Relaxed crystal structures

BaSrPtBi (F-43m), relaxed in r2SCAN:
{"group": "F-43m", "cell": {"a": 7.991}, "sites": [["Bi", "4a", 0, 0, 0], ["Ba", "4c", 0.25, 0.25, 0.25], ["Pt", "4b", 0.5, 0.5, 0.5], ["Sr", "4d", 0.75, 0.75, 0.75]]}

LiBaSrPt (F-43m), relaxed in r2SCAN:
{"group": "F-43m", "cell": {"a": 7.752}, "sites": [["Li", "4a", 0, 0, 0], ["Ba", "4c", 0.25, 0.25, 0.25], ["Pt", "4b", 0.5, 0.5, 0.5], ["Sr", "4d", 0.75, 0.75, 0.75]]}

NaBaPtSb (F-43m), relaxed in r2SCAN:
{"group": "F-43m", "cell": {"a": 7.332}, "sites": [["Na", "4a", 0, 0, 0], ["Ba", "4c", 0.25, 0.25, 0.25], ["Pt", "4b", 0.5, 0.5, 0.5], ["Sb", "4d", 0.75, 0.75, 0.75]]}

LiCaPtSb (F-43m), relaxed in r2SCAN:
{"group": "F-43m", "cell": {"a": 6.732}, "sites": [["Li", "4a", 0, 0, 0], ["Ca", "4c", 0.25, 0.25, 0.25], ["Pt", "4b", 0.5, 0.5, 0.5], ["Sb", "4d", 0.75, 0.75, 0.75]]}

LiSrPtSb (F-43m), relaxed in r2SCAN:
{"group": "F-43m", "cell": {"a": 6.956}, "sites": [["Li", "4a", 0, 0, 0], ["Sr", "4c", 0.25, 0.25, 0.25], ["Pt", "4b", 0.5, 0.5, 0.5], ["Sb", "4d", 0.75, 0.75, 0.75]]}

LiYPtSn (F-43m), relaxed in r2SCAN:
{"group": "F-43m", "cell": {"a": 6.704}, "sites": [["Li", "4a", 0, 0, 0], ["Y", "4c", 0.25, 0.25, 0.25], ["Pt", "4b", 0.5, 0.5, 0.5], ["Sn", "4d", 0.75, 0.75, 0.75]]}

LiYPtSn (F-43m), relaxed in PBEsol:
{"group": "F-43m", "cell": {"a": 6.648}, "sites": [["Li", "4a", 0, 0, 0], ["Y", "4c", 0.25, 0.25, 0.25], ["Pt", "4b", 0.5, 0.5, 0.5], ["Sn", "4d", 0.75, 0.75, 0.75]]}

LiYPtSb (F-43m), relaxed in r2SCAN:
{"group": "F-43m", "cell": {"a": 6.785}, "sites": [["Li", "4a", 0, 0, 0], ["Y", "4c", 0.25, 0.25, 0.25], ["Pt", "4b", 0.5, 0.5, 0.5], ["Sb", "4d", 0.75, 0.75, 0.75]]}

NaLiPtSn (F-43m), relaxed in r2SCAN:
{"group": "F-43m", "cell": {"a": 6.551}, "sites": [["Li", "4a", 0, 0, 0], ["Na", "4c", 0.25, 0.25, 0.25], ["Pt", "4b", 0.5, 0.5, 0.5], ["Sn", "4d", 0.75, 0.75, 0.75]]}

LiYPtPb (F-43m), relaxed in r2SCAN:
{"group": "F-43m", "cell": {"a": 6.795}, "sites": [["Li", "4a", 0, 0, 0], ["Y", "4c", 0.25, 0.25, 0.25], ["Pt", "4b", 0.5, 0.5, 0.5], ["Pb", "4d", 0.75, 0.75, 0.75]]}
